Relaxed structures from a DFT study of the reaction O-H* + TiBr4 → O-TiBr3* + HBr (first ligand exchange) on α-cristobalite SiO2(101) with 4.9 single silanols per nm²

They can include metastable forms, forms that only their symmetry keeps from distorting, and reference structures, such as a clean host or a free molecule. Many lattices were held, and may come from another functional. Learned potentials proposed many of the starting structures, and made any amorphous part.

A slab (4 Br, 16 H, 64 O, 32 Si and 1 Ti atoms), relaxed in r2SCAN+rVV10 with the first 40 atoms held:
117
Lattice="12.8567 0 0 -2.0524 12.6918 0 0 0 25" pbc="T T F"
H 7.08 2.814 6
H 3.353 5.987 6
H -0.375 9.16 6
H 8.755 12.333 6
H 1.73 0.184 6.474
H 10.859 3.357 6.474
H 7.132 6.53 6.474
H 3.405 9.703 6.474
O 5.86 1.102 7.332
O 2.133 4.275 7.332
O 11.262 7.448 7.332
O 7.535 10.621 7.332
Si 6.589 2.542 7.355
Si 2.862 5.715 7.355
Si -0.866 8.888 7.355
Si 8.264 12.061 7.355
Si 2.254 0.295 7.843
O 9.267 0.518 7.774
Si 11.383 3.467 7.843
O 5.539 3.691 7.774
Si 7.656 6.64 7.843
O 1.812 6.864 7.774
Si 3.929 9.813 7.843
O 10.941 10.037 7.774
O 0 2.816 7.898
O 9.129 5.989 7.898
O 5.402 9.162 7.898
O 1.675 12.335 7.898
Si 5.232 0.017 8.345
O 2.383 1.84 8.29
Si 1.505 3.19 8.345
O 11.512 5.013 8.29
Si 10.634 6.363 8.345
O 7.785 8.186 8.29
Si 6.907 9.536 8.345
O 4.058 11.358 8.29
O 7.806 2.577 8.414
O 4.078 5.75 8.414
O 0.351 8.923 8.414
O 9.481 12.096 8.414
Si 9.107 1.72 8.853
O 10.409 2.676 8.867
Si 5.379 4.895 8.856
O 6.683 5.848 8.865
Si 1.65 8.066 8.854
O 2.954 9.021 8.866
Si 10.776 11.237 8.852
O -0.774 12.189 8.867
O 5.233 0.631 9.84
O 1.532 3.823 9.827
O 10.662 7.003 9.823
O 6.949 10.188 9.816
O 10.537 10.656 10.338
O 8.921 1.149 10.355
O 5.194 4.35 10.368
O 1.451 7.503 10.356
O 0.111 2.125 11.24
O 9.235 5.304 11.226
O 5.492 8.479 11.174
Si 6.274 9.897 11.243
Si 4.575 0.388 11.294
Si 0.87 3.557 11.271
Si 9.997 6.735 11.263
O 1.702 11.684 11.282
O -0.165 4.752 11.607
O 8.96 7.924 11.6
O 5.227 11.083 11.582
O 3.603 1.622 11.655
Si 9.413 1.34 11.889
Si 5.674 4.552 11.905
Si 1.926 7.692 11.894
Si 11.043 10.825 11.867
O -0.348 10.175 12.027
O 10.886 0.736 12.122
O 7.146 3.938 12.138
O 3.411 7.097 12.109
O 9.502 2.896 12.303
O 5.786 6.113 12.318
Si 4.95 7.492 12.35
O 2.033 9.25 12.317
O -1.664 12.384 12.268
O 5.764 0.367 12.397
Si 12.439 1.086 12.379
O 2.028 3.594 12.4
Si 8.697 4.293 12.384
O 11.159 6.761 12.388
O 7.415 9.914 12.384
Si 1.165 10.614 12.383
Si -0.386 5.885 12.748
Si 5.048 12.224 12.71
O 8.369 0.514 12.818
Si 3.36 2.762 12.785
O 4.629 3.763 12.85
O 0.894 6.872 12.833
Si 8.732 9.045 12.752
O 10.002 10.044 12.831
O -0.193 1.769 13.84
O 8.925 5.01 13.831
O 5.143 8.291 13.767
O 1.302 11.33 13.829
H 4.852 10.413 14.022
O 4.846 11.385 14.133
H 0.697 1.685 14.213
O 3.007 2.106 14.227
H 9.824 4.95 14.188
O -0.748 5.177 14.169
H 6.019 8.227 14.178
O 8.381 8.317 14.163
H 8.706 7.418 14.294
H -0.338 4.328 14.366
H 3.638 1.492 14.622
H 1.718 10.856 14.562
Br 6.374 1.349 15.572
Br 7.137 11.151 16.163
Ti 4.898 11.856 16.324
Br 3.253 10.115 16.39
Br 4.863 12.324 18.621

A slab (4 Br, 16 H, 64 O, 32 Si and 1 Ti atoms), relaxed in r2SCAN+rVV10 with the first 40 atoms held:
117
Lattice="12.8567 0 0 -2.0524 12.6918 0 0 0 25" pbc="T T F"
H 7.08 2.814 6
H 3.353 5.987 6
H -0.375 9.16 6
H 8.755 12.333 6
H 1.73 0.184 6.474
H 10.859 3.357 6.474
H 7.132 6.53 6.474
H 3.405 9.703 6.474
O 5.86 1.102 7.332
O 2.133 4.275 7.332
O 11.262 7.448 7.332
O 7.535 10.621 7.332
Si 6.589 2.542 7.355
Si 2.862 5.715 7.355
Si -0.866 8.888 7.355
Si 8.264 12.061 7.355
Si 2.254 0.295 7.843
O 9.267 0.518 7.774
Si 11.383 3.467 7.843
O 5.539 3.691 7.774
Si 7.656 6.64 7.843
O 1.812 6.864 7.774
Si 3.929 9.813 7.843
O 10.941 10.037 7.774
O 0 2.816 7.898
O 9.129 5.989 7.898
O 5.402 9.162 7.898
O 1.675 12.335 7.898
Si 5.232 0.017 8.345
O 2.383 1.84 8.29
Si 1.505 3.19 8.345
O 11.512 5.013 8.29
Si 10.634 6.363 8.345
O 7.785 8.186 8.29
Si 6.907 9.536 8.345
O 4.058 11.358 8.29
O 7.806 2.577 8.414
O 4.078 5.75 8.414
O 0.351 8.923 8.414
O 9.481 12.096 8.414
Si 10.778 11.239 8.848
Si 9.108 1.719 8.852
O 10.408 2.677 8.866
Si 5.378 4.893 8.856
O 6.683 5.846 8.866
Si 1.65 8.066 8.853
O 2.955 9.02 8.867
O -0.772 12.191 8.866
O 5.249 0.629 9.84
O 1.546 3.834 9.821
O 10.62 6.99 9.836
O 6.959 10.19 9.813
O 8.93 1.126 10.346
O 10.559 10.661 10.339
O 5.177 4.338 10.361
O 1.448 7.505 10.356
O 0.112 2.143 11.216
O 5.544 8.452 11.173
Si 6.301 9.883 11.243
Si 4.603 0.374 11.295
Si 0.884 3.566 11.263
O 9.252 5.313 11.326
Si 10.013 6.741 11.313
O 1.743 11.665 11.282
O -0.143 4.761 11.606
O 5.23 11.05 11.584
O 3.618 1.595 11.66
O 8.989 7.932 11.7
Si 9.439 1.32 11.873
Si 5.685 4.512 11.892
Si 1.953 7.679 11.886
Si 11.087 10.859 11.855
O -0.317 10.184 12.028
O 10.915 0.714 12.1
O 7.148 3.87 12.078
O 3.442 7.081 12.058
O -1.601 12.42 12.235
O 9.524 2.874 12.277
O 5.81 6.072 12.312
Si 4.982 7.454 12.328
O 2.065 9.234 12.322
O 5.794 0.353 12.399
Si 12.461 1.099 12.355
O 2.045 3.582 12.389
Si 8.681 4.248 12.416
O 11.217 6.781 12.391
O 7.445 9.933 12.377
Si 1.202 10.6 12.384
Si 5.078 12.206 12.7
O 8.403 0.486 12.808
Si 3.367 2.741 12.781
Si -0.348 5.883 12.76
O 0.943 6.859 12.842
Si 8.78 9.108 12.791
O 10.034 10.126 12.839
O 4.641 3.734 12.852
O -0.182 1.781 13.819
O 5.155 8.245 13.755
O 1.35 11.312 13.835
O 8.772 4.844 13.914
H 4.882 10.401 14.021
O 4.896 11.372 14.133
H 0.715 1.724 14.18
O 2.996 2.075 14.217
O -0.683 5.17 14.18
H 5.982 8.079 14.226
O 8.524 8.414 14.237
H -0.384 4.263 14.309
H 9.639 5.078 14.267
H 3.568 1.378 14.558
H 1.768 10.826 14.558
H 8.551 8.987 15.011
Br 6.372 1.325 15.588
Br 7.299 11.292 16.061
Ti 5 11.865 16.293
Br 3.391 10.095 16.413
Br 5.052 12.298 18.598

A slab (4 Br, 16 H, 64 O, 32 Si and 1 Ti atoms), relaxed in r2SCAN+rVV10 with the first 40 atoms held:
117
Lattice="12.8567 0 0 -2.0524 12.6918 0 0 0 25" pbc="T T F"
H 7.08 2.814 6
H 3.353 5.987 6
H -0.375 9.16 6
H 8.755 12.333 6
H 1.73 0.184 6.474
H 10.859 3.357 6.474
H 7.132 6.53 6.474
H 3.405 9.703 6.474
O 5.86 1.102 7.332
O 2.133 4.275 7.332
O 11.262 7.448 7.332
O 7.535 10.621 7.332
Si 6.589 2.542 7.355
Si 2.862 5.715 7.355
Si -0.866 8.888 7.355
Si 8.264 12.061 7.355
Si 2.254 0.295 7.843
O 9.267 0.518 7.774
Si 11.383 3.467 7.843
O 5.539 3.691 7.774
Si 7.656 6.64 7.843
O 1.812 6.864 7.774
Si 3.929 9.813 7.843
O 10.941 10.037 7.774
O 0 2.816 7.898
O 9.129 5.989 7.898
O 5.402 9.162 7.898
O 1.675 12.335 7.898
Si 5.232 0.017 8.345
O 2.383 1.84 8.29
Si 1.505 3.19 8.345
O 11.512 5.013 8.29
Si 10.634 6.363 8.345
O 7.785 8.186 8.29
Si 6.907 9.536 8.345
O 4.058 11.358 8.29
O 7.806 2.577 8.414
O 4.078 5.75 8.414
O 0.351 8.923 8.414
O 9.481 12.096 8.414
Si 9.107 1.721 8.847
O 10.41 2.674 8.866
Si 5.38 4.895 8.854
O 6.683 5.848 8.865
Si 1.649 8.066 8.857
O 2.954 9.02 8.867
Si 10.775 11.238 8.852
O -0.773 12.188 8.868
O 5.26 0.625 9.838
O 1.543 3.797 9.843
O 10.665 7.004 9.822
O 6.929 10.185 9.821
O 8.903 1.148 10.342
O 10.523 10.675 10.344
O 5.199 4.338 10.361
O 1.449 7.502 10.358
O 0.117 2.088 11.244
O 9.256 5.286 11.22
O 5.508 8.461 11.194
Si 4.594 0.363 11.28
Si 0.89 3.512 11.289
Si 10.013 6.72 11.265
Si 6.277 9.885 11.26
O 1.725 11.658 11.266
O 3.603 1.591 11.62
O -0.134 4.711 11.639
O 8.972 7.9 11.62
O 5.225 11.059 11.631
Si 9.416 1.331 11.866
Si 5.696 4.533 11.893
Si 1.933 7.682 11.896
Si 11.045 10.81 11.869
O -0.344 10.158 11.986
O 10.88 0.688 12.06
O 7.168 3.917 12.115
O 3.418 7.08 12.091
O 9.538 2.883 12.287
O 5.795 6.089 12.316
O 2.031 9.237 12.326
O -1.657 12.362 12.317
O 5.759 0.347 12.406
Si 12.417 1.054 12.37
O 2.035 3.5 12.437
Si 8.718 4.273 12.374
O 11.184 6.737 12.379
Si 4.956 7.468 12.36
O 7.436 9.906 12.381
Si 1.164 10.597 12.37
Si 5.059 12.23 12.731
O 8.367 0.534 12.801
Si 3.406 2.71 12.776
O 4.654 3.732 12.836
Si -0.366 5.862 12.759
O 0.913 6.848 12.835
Si 8.741 9.029 12.763
O 10.019 10.02 12.837
O 12.565 1.76 13.833
O 8.931 4.982 13.825
O 5.121 8.235 13.79
O 1.311 11.215 13.859
H 1.072 12.134 14.021
O 3.19 1.971 14.213
H 9.824 4.922 14.196
O -0.736 5.169 14.185
H 5.996 8.207 14.203
O 8.382 8.318 14.179
H 4.714 10.544 14.194
O 4.922 11.495 14.209
H 0.517 1.584 14.325
H 8.715 7.425 14.328
H -0.352 4.305 14.37
H 3.969 1.887 14.78
Br 6.464 1.548 15.524
Br 7.599 11.745 15.798
Ti 5.345 12.169 16.323
Br 4.034 10.257 16.801
Br 7.688 0.192 18.539

A slab (4 Br, 16 H, 64 O, 32 Si and 1 Ti atoms), relaxed in r2SCAN+rVV10 with the first 40 atoms held:
117
Lattice="12.8567 0 0 -2.0524 12.6918 0 0 0 25" pbc="T T F"
H 7.08 2.814 6
H 3.353 5.987 6
H -0.375 9.16 6
H 8.755 12.333 6
H 1.73 0.184 6.474
H 10.859 3.357 6.474
H 7.132 6.53 6.474
H 3.405 9.703 6.474
O 5.86 1.102 7.332
O 2.133 4.275 7.332
O 11.262 7.448 7.332
O 7.535 10.621 7.332
Si 6.589 2.542 7.355
Si 2.862 5.715 7.355
Si -0.866 8.888 7.355
Si 8.264 12.061 7.355
Si 2.254 0.294 7.843
O 9.266 0.518 7.774
Si 11.383 3.467 7.843
O 5.539 3.691 7.774
Si 7.656 6.64 7.843
O 1.812 6.864 7.774
Si 3.929 9.813 7.843
O 10.942 10.037 7.774
O 0 2.816 7.898
O 9.129 5.989 7.898
O 5.402 9.162 7.898
O 1.675 12.335 7.898
Si 5.232 0.017 8.345
O 2.383 1.84 8.29
Si 1.505 3.19 8.345
O 11.512 5.013 8.29
Si 10.634 6.363 8.345
O 7.785 8.186 8.29
Si 6.907 9.536 8.345
O 4.058 11.358 8.29
O 7.806 2.577 8.414
O 4.078 5.75 8.414
O 0.351 8.923 8.414
O 9.48 12.096 8.414
Si 9.108 1.719 8.854
O 10.409 2.675 8.867
Si 5.379 4.895 8.856
O 6.683 5.848 8.865
Si 1.65 8.066 8.855
O 2.954 9.021 8.866
Si 10.776 11.237 8.852
O -0.774 12.189 8.867
O 5.232 0.631 9.84
O 1.532 3.822 9.829
O 10.662 7.004 9.823
O 6.949 10.191 9.815
O 10.536 10.655 10.339
O 8.92 1.15 10.357
O 5.195 4.35 10.368
O 1.454 7.504 10.358
O 0.106 2.129 11.244
O 9.236 5.305 11.226
O 5.489 8.484 11.172
Si 6.273 9.901 11.241
Si 4.572 0.392 11.294
Si 0.869 3.559 11.273
Si 9.997 6.737 11.262
O 1.697 11.69 11.285
O -0.162 4.758 11.608
O 8.959 7.927 11.599
O 5.227 11.088 11.581
O 3.604 1.63 11.653
Si 9.411 1.341 11.891
Si 5.676 4.556 11.904
Si 1.927 7.696 11.896
Si 11.041 10.826 11.868
O -0.35 10.175 12.03
O 10.884 0.736 12.125
O 7.147 3.942 12.14
O 3.411 7.102 12.116
O 9.502 2.898 12.302
O 5.789 6.119 12.313
Si 4.952 7.497 12.349
O 2.034 9.255 12.315
O -1.666 12.385 12.266
O 5.762 0.371 12.397
Si 12.437 1.087 12.381
O 2.025 3.593 12.404
Si 8.698 4.296 12.385
O 11.159 6.765 12.387
O 7.413 9.918 12.383
Si 1.163 10.617 12.385
Si -0.386 5.89 12.748
Si 5.045 12.228 12.71
O 8.365 0.519 12.821
Si 3.362 2.767 12.786
O 0.894 6.877 12.835
Si 8.73 9.047 12.751
O 10 10.046 12.833
O 4.629 3.771 12.85
O -0.193 1.764 13.844
O 8.927 5.011 13.832
O 5.152 8.295 13.766
O 1.3 11.33 13.832
H 4.851 10.414 14.018
O 4.838 11.385 14.131
H 0.696 1.678 14.216
O 3.02 2.109 14.23
H 9.826 4.954 14.187
O -0.751 5.183 14.169
H 6.032 8.235 14.168
O 8.372 8.317 14.159
H 8.698 7.418 14.291
H -0.332 4.34 14.376
H 3.672 1.525 14.635
H 1.714 10.854 14.564
Br 6.312 1.333 15.579
Br 7.119 11.164 16.17
Ti 4.873 11.845 16.324
Br 3.251 10.085 16.386
Br 4.83 12.323 18.619

A slab (4 Br, 16 H, 64 O, 32 Si and 1 Ti atoms), relaxed in r2SCAN+rVV10 with the first 40 atoms held:
117
Lattice="12.8567 0 0 -2.0524 12.6918 0 0 0 25" pbc="T T F"
H 7.08 2.814 6
H 3.353 5.987 6
H -0.375 9.16 6
H 8.755 12.333 6
H 1.73 0.184 6.474
H 10.859 3.357 6.474
H 7.132 6.53 6.474
H 3.405 9.703 6.474
O 5.86 1.102 7.332
O 2.133 4.275 7.332
O 11.262 7.448 7.332
O 7.535 10.621 7.332
Si 6.589 2.542 7.355
Si 2.862 5.715 7.355
Si -0.866 8.888 7.355
Si 8.264 12.061 7.355
Si 2.254 0.295 7.843
O 9.267 0.518 7.774
Si 11.383 3.467 7.843
O 5.539 3.691 7.774
Si 7.656 6.64 7.843
O 1.812 6.864 7.774
Si 3.929 9.813 7.843
O 10.941 10.037 7.774
O 0 2.816 7.898
O 9.129 5.989 7.898
O 5.402 9.162 7.898
O 1.675 12.335 7.898
Si 5.232 0.017 8.345
O 2.383 1.84 8.29
Si 1.505 3.19 8.345
O 11.512 5.013 8.29
Si 10.634 6.363 8.345
O 7.785 8.186 8.29
Si 6.907 9.536 8.345
O 4.058 11.358 8.29
O 7.806 2.577 8.414
O 4.078 5.75 8.414
O 0.351 8.923 8.414
O 9.481 12.096 8.414
Si 9.107 1.72 8.853
O 10.409 2.675 8.866
Si 5.38 4.895 8.856
O 6.683 5.849 8.865
Si 1.651 8.067 8.854
O 2.955 9.021 8.867
Si 10.776 11.236 8.851
O -0.774 12.189 8.867
O 5.231 0.632 9.839
O 1.53 3.822 9.829
O 10.663 7.005 9.823
O 6.95 10.19 9.815
O 10.538 10.652 10.337
O 8.923 1.148 10.355
O 5.195 4.35 10.367
O 1.454 7.502 10.356
O 0.112 2.128 11.249
O 9.24 5.303 11.228
O 5.494 8.48 11.172
Si 6.276 9.899 11.242
Si 4.575 0.392 11.294
Si 0.871 3.559 11.275
Si 9.999 6.736 11.263
O 1.699 11.69 11.286
O -0.16 4.757 11.611
O 8.96 7.923 11.603
O 5.228 11.083 11.582
O 3.605 1.628 11.657
Si 9.417 1.339 11.888
Si 5.679 4.553 11.902
Si 1.931 7.695 11.892
Si 11.045 10.822 11.865
O -0.346 10.171 12.025
O 10.889 0.732 12.123
O 7.15 3.938 12.135
O 3.415 7.099 12.109
O 9.507 2.895 12.302
O 5.792 6.115 12.314
Si 4.955 7.493 12.349
O 2.04 9.254 12.311
O -1.66 12.381 12.262
O 5.767 0.37 12.393
Si 12.442 1.082 12.381
O 2.031 3.597 12.402
Si 8.701 4.292 12.384
O 11.163 6.767 12.386
O 7.418 9.918 12.382
Si 1.166 10.615 12.383
Si -0.382 5.892 12.749
Si 5.051 12.228 12.708
O 8.372 0.515 12.817
Si 3.364 2.767 12.788
O 0.899 6.879 12.833
Si 8.733 9.047 12.752
O 10.005 10.042 12.831
O 4.633 3.768 12.851
O -0.191 1.752 13.847
O 8.926 5.005 13.832
O 5.15 8.291 13.766
O 1.304 11.325 13.831
H 4.845 10.422 14.029
O 4.847 11.395 14.133
H 0.699 1.669 14.219
O 3.017 2.116 14.233
H 9.824 4.943 14.193
O -0.748 5.193 14.173
H 6.029 8.232 14.171
O 8.373 8.324 14.164
H 8.708 7.43 14.306
H -0.312 4.362 14.394
H 3.669 1.536 14.644
H 1.712 10.846 14.565
Br 6.348 1.376 15.542
Br 7.152 11.242 16.157
Ti 4.899 11.896 16.314
Br 3.277 10.131 16.402
Br 4.854 12.391 18.605

A slab (16 H, 64 O and 32 Si atoms), relaxed in r2SCAN+rVV10 with the first 40 atoms held:
112
Lattice="12.8567 0 0 -2.0524 12.6918 0 0 0 25" pbc="T T F"
H 7.08 2.814 6
H 3.353 5.987 6
H -0.375 9.16 6
H 8.755 12.333 6
H 1.73 0.184 6.474
H 10.859 3.357 6.474
H 7.132 6.53 6.474
H 3.405 9.703 6.474
O 5.86 1.102 7.332
O 2.133 4.275 7.332
O 11.262 7.448 7.332
O 7.535 10.621 7.332
Si 6.589 2.542 7.355
Si 2.862 5.715 7.355
Si -0.866 8.888 7.355
Si 8.264 12.061 7.355
Si 2.254 0.294 7.843
O 9.266 0.518 7.774
Si 11.383 3.467 7.843
O 5.539 3.691 7.774
Si 7.656 6.64 7.843
O 1.812 6.864 7.774
Si 3.929 9.813 7.843
O 10.942 10.037 7.774
O 0 2.816 7.898
O 9.129 5.989 7.898
O 5.402 9.162 7.898
O 1.675 12.335 7.898
Si 5.232 0.017 8.345
O 2.383 1.84 8.29
Si 1.505 3.19 8.345
O 11.512 5.013 8.29
Si 10.634 6.363 8.345
O 7.785 8.186 8.29
Si 6.907 9.536 8.345
O 4.058 11.358 8.29
O 7.806 2.577 8.414
O 4.078 5.75 8.414
O 0.351 8.923 8.414
O 9.48 12.096 8.414
Si 9.106 1.719 8.854
O 10.409 2.675 8.867
Si 5.378 4.892 8.854
O 6.68 5.849 8.866
Si 1.652 8.066 8.854
O 2.954 9.022 8.866
Si 10.78 11.238 8.853
O -0.774 12.195 8.866
O 5.252 0.661 9.822
O 1.521 3.829 9.826
O 10.65 7.003 9.825
O 6.922 10.179 9.823
O 8.913 1.147 10.354
O 5.183 4.32 10.353
O 1.459 7.499 10.356
O 10.588 10.662 10.351
O 0.024 2.197 11.244
O 9.164 5.359 11.24
O 5.442 8.529 11.235
O 1.708 11.707 11.226
Si 4.558 0.427 11.254
Si 0.831 3.603 11.262
Si 9.961 6.771 11.261
Si 6.233 9.943 11.258
O 3.548 1.645 11.571
O -0.168 4.83 11.582
O 8.953 7.992 11.582
O 5.219 11.158 11.581
Si 9.364 1.367 11.895
Si 5.637 4.54 11.894
Si 1.914 7.726 11.895
Si 11.043 10.89 11.89
O 10.833 0.762 12.169
O 7.107 3.936 12.161
O 3.382 7.118 12.168
O -0.344 10.287 12.164
O -1.699 12.461 12.245
O 9.479 2.936 12.263
O 5.75 6.108 12.262
O 2.033 9.295 12.259
O 5.709 0.443 12.392
Si 12.382 1.147 12.384
O 1.985 3.613 12.398
Si 8.655 4.318 12.384
O 11.113 6.789 12.399
Si 4.932 7.494 12.384
O 7.388 9.965 12.393
Si 1.204 10.674 12.379
Si 3.312 2.75 12.737
Si -0.411 5.938 12.743
Si 8.715 9.105 12.738
Si 4.983 12.272 12.737
O 8.3 0.583 12.831
O 4.576 3.756 12.834
O 0.848 6.95 12.835
O 9.98 10.11 12.831
O -0.226 1.819 13.848
O 8.895 5.005 13.843
O 5.183 8.185 13.839
O 1.451 11.373 13.833
O 2.972 2.003 14.143
O 4.632 11.54 14.15
H 0.685 1.775 14.175
H 9.802 4.955 14.181
O -0.753 5.206 14.156
H 6.096 8.143 14.164
O 8.362 8.375 14.151
H 2.361 11.328 14.163
H 3.33 1.116 14.275
H -0.338 4.355 14.338
H 8.763 7.516 14.327
H 5.013 10.668 14.309

A slab (3 Br, 15 H, 64 O, 32 Si and 1 Ti atoms), relaxed in r2SCAN+rVV10 with the first 40 atoms held:
115
Lattice="12.8567 0 0 -2.0524 12.6918 0 0 0 25" pbc="T T F"
H 7.08 2.814 6
H 3.353 5.987 6
H -0.375 9.16 6
H 8.755 12.333 6
H 1.73 0.184 6.474
H 10.859 3.357 6.474
H 7.132 6.53 6.474
H 3.405 9.703 6.474
O 5.86 1.102 7.332
O 2.133 4.275 7.332
O 11.262 7.448 7.332
O 7.535 10.621 7.332
Si 6.589 2.542 7.355
Si 2.862 5.715 7.355
Si -0.866 8.888 7.355
Si 8.264 12.061 7.355
Si 2.254 0.295 7.843
O 9.267 0.518 7.774
Si 11.383 3.467 7.843
O 5.539 3.691 7.774
Si 7.656 6.64 7.843
O 1.812 6.864 7.774
Si 3.929 9.813 7.843
O 10.941 10.037 7.774
O 0 2.816 7.898
O 9.129 5.989 7.898
O 5.402 9.162 7.898
O 1.675 12.335 7.898
Si 5.232 0.017 8.345
O 2.383 1.84 8.29
Si 1.505 3.19 8.345
O 11.512 5.013 8.29
Si 10.634 6.363 8.345
O 7.785 8.186 8.29
Si 6.907 9.536 8.345
O 4.058 11.358 8.29
O 7.806 2.577 8.414
O 4.078 5.75 8.414
O 0.351 8.923 8.414
O 9.481 12.096 8.414
Si 9.107 1.719 8.855
O 10.409 2.675 8.864
Si 5.379 4.894 8.853
O 6.682 5.849 8.865
Si 1.651 8.065 8.852
O 2.952 9.023 8.868
Si 10.776 11.238 8.85
O -0.772 12.187 8.868
O 5.238 0.637 9.841
O 1.524 3.832 9.821
O 10.668 7.012 9.819
O 6.939 10.181 9.819
O 1.462 7.48 10.348
O 10.536 10.665 10.341
O 8.924 1.151 10.356
O 5.192 4.329 10.357
O 0.104 2.136 11.243
O 9.222 5.325 11.213
O 5.454 8.522 11.209
Si 4.602 0.42 11.309
Si 0.859 3.57 11.263
Si 9.992 6.75 11.255
Si 6.255 9.933 11.253
O 1.72 11.713 11.293
O -0.175 4.766 11.597
O 8.959 7.944 11.587
O 5.244 11.145 11.579
O 3.608 1.643 11.661
Si 9.401 1.356 11.893
Si 5.68 4.556 11.887
Si 1.93 7.681 11.885
Si 11.027 10.843 11.872
O -0.359 10.193 12.034
O 10.876 0.746 12.132
O 7.149 3.938 12.131
O 3.409 7.093 12.138
O 9.521 2.921 12.28
O 5.8 6.123 12.259
O 2.031 9.254 12.257
Si 1.167 10.607 12.328
O -1.673 12.398 12.279
O 5.764 0.397 12.431
Si 12.426 1.103 12.383
O 2.026 3.619 12.378
Si 8.698 4.306 12.369
O 11.149 6.773 12.385
Si 4.953 7.493 12.364
O 7.409 9.93 12.386
Si -0.396 5.895 12.742
Si 8.721 9.057 12.744
O 8.348 0.574 12.833
Si 3.358 2.795 12.778
O 4.631 3.789 12.849
O 0.882 6.886 12.827
O 9.995 10.054 12.835
Si 5.05 12.234 12.771
O -0.201 1.793 13.841
O 8.923 5.025 13.817
O 5.173 8.208 13.814
O 1.322 11.243 13.829
H 0.691 1.721 14.212
O 2.975 2.165 14.224
H 9.823 4.968 14.172
O -0.753 5.179 14.16
H 6.077 8.179 14.162
O 8.37 8.317 14.151
H 4.933 10.521 14.207
O 4.855 11.483 14.19
H -0.369 4.311 14.331
H 8.696 7.415 14.271
H 3.646 1.739 14.775
Ti 1.392 11.172 15.587
Br 2.361 9.14 16.168
Br -0.818 11.272 16.324
Br 4.663 0.299 16.464

A slab (3 Br, 15 H, 64 O, 32 Si and 1 Ti atoms), relaxed in r2SCAN+rVV10 with the first 40 atoms held:
115
Lattice="12.8567 0 0 -2.0524 12.6918 0 0 0 25" pbc="T T F"
H 7.08 2.814 6
H 3.353 5.987 6
H -0.375 9.16 6
H 8.755 12.333 6
H 1.73 0.184 6.474
H 10.859 3.357 6.474
H 7.132 6.53 6.474
H 3.405 9.703 6.474
O 5.86 1.102 7.332
O 2.133 4.275 7.332
O 11.262 7.448 7.332
O 7.535 10.621 7.332
Si 6.589 2.542 7.355
Si 2.862 5.715 7.355
Si -0.866 8.888 7.355
Si 8.264 12.061 7.355
Si 2.254 0.295 7.843
O 9.267 0.518 7.774
Si 11.383 3.467 7.843
O 5.539 3.691 7.774
Si 7.656 6.64 7.843
O 1.812 6.864 7.774
Si 3.929 9.813 7.843
O 10.941 10.037 7.774
O 0 2.816 7.898
O 9.129 5.989 7.898
O 5.402 9.162 7.898
O 1.675 12.335 7.898
Si 5.232 0.017 8.345
O 2.383 1.84 8.29
Si 1.505 3.19 8.345
O 11.512 5.013 8.29
Si 10.634 6.363 8.345
O 7.785 8.186 8.29
Si 6.907 9.536 8.345
O 4.058 11.358 8.29
O 7.806 2.577 8.414
O 4.078 5.75 8.414
O 0.351 8.923 8.414
O 9.481 12.096 8.414
Si 10.775 11.239 8.85
Si 9.104 1.719 8.851
O 10.409 2.672 8.866
Si 5.381 4.894 8.852
O 6.682 5.85 8.864
Si 1.651 8.065 8.853
O 2.952 9.022 8.867
O -0.772 12.187 8.869
O 5.246 0.632 9.842
O 1.533 3.808 9.834
O 10.674 7.01 9.821
O 6.946 10.182 9.819
O 8.885 1.147 10.342
O 10.535 10.669 10.342
O 5.206 4.331 10.356
O 1.459 7.488 10.352
O 9.262 5.296 11.213
O 5.477 8.505 11.202
Si 4.616 0.408 11.312
O 0.102 2.129 11.271
Si 0.885 3.548 11.286
Si 10.013 6.731 11.261
Si 6.269 9.919 11.253
O 1.738 11.697 11.291
O -0.14 4.754 11.615
O 8.968 7.912 11.603
O 5.251 11.121 11.587
O 3.623 1.628 11.67
Si 9.401 1.327 11.867
Si 5.706 4.55 11.883
Si 1.942 7.677 11.887
Si 11.032 10.829 11.872
O 10.872 0.685 12.028
O -0.349 10.183 12.016
O 7.176 3.931 12.12
O 3.423 7.084 12.115
O 9.544 2.886 12.271
O 5.821 6.116 12.267
O 2.041 9.247 12.277
Si 1.172 10.599 12.324
O -1.674 12.38 12.308
O 5.779 0.377 12.433
Si 12.4 1.073 12.371
O 2.047 3.581 12.407
Si 8.73 4.276 12.365
O 11.175 6.76 12.387
Si 4.965 7.482 12.357
O 7.427 9.913 12.383
Si 8.733 9.035 12.749
O 8.364 0.554 12.831
Si 3.394 2.775 12.798
O 4.66 3.782 12.842
Si -0.37 5.886 12.752
O 0.905 6.88 12.838
O 10.012 10.026 12.836
Si 5.065 12.215 12.775
O 12.555 1.773 13.832
O 8.959 4.983 13.817
O 5.159 8.204 13.808
O 1.297 11.248 13.825
H 9.863 4.931 14.164
O -0.728 5.175 14.173
H 6.056 8.175 14.173
O 8.38 8.312 14.163
H 4.911 10.506 14.205
O 4.893 11.471 14.2
O 3.105 2.146 14.26
H 8.716 7.417 14.298
H -0.312 4.325 14.358
H 0.252 1.319 14.479
H 3.84 1.825 14.797
Ti 1.151 11.304 15.575
Br -1.078 11.853 16.069
Br 1.653 9.172 16.353
Br 4.674 0.179 16.521
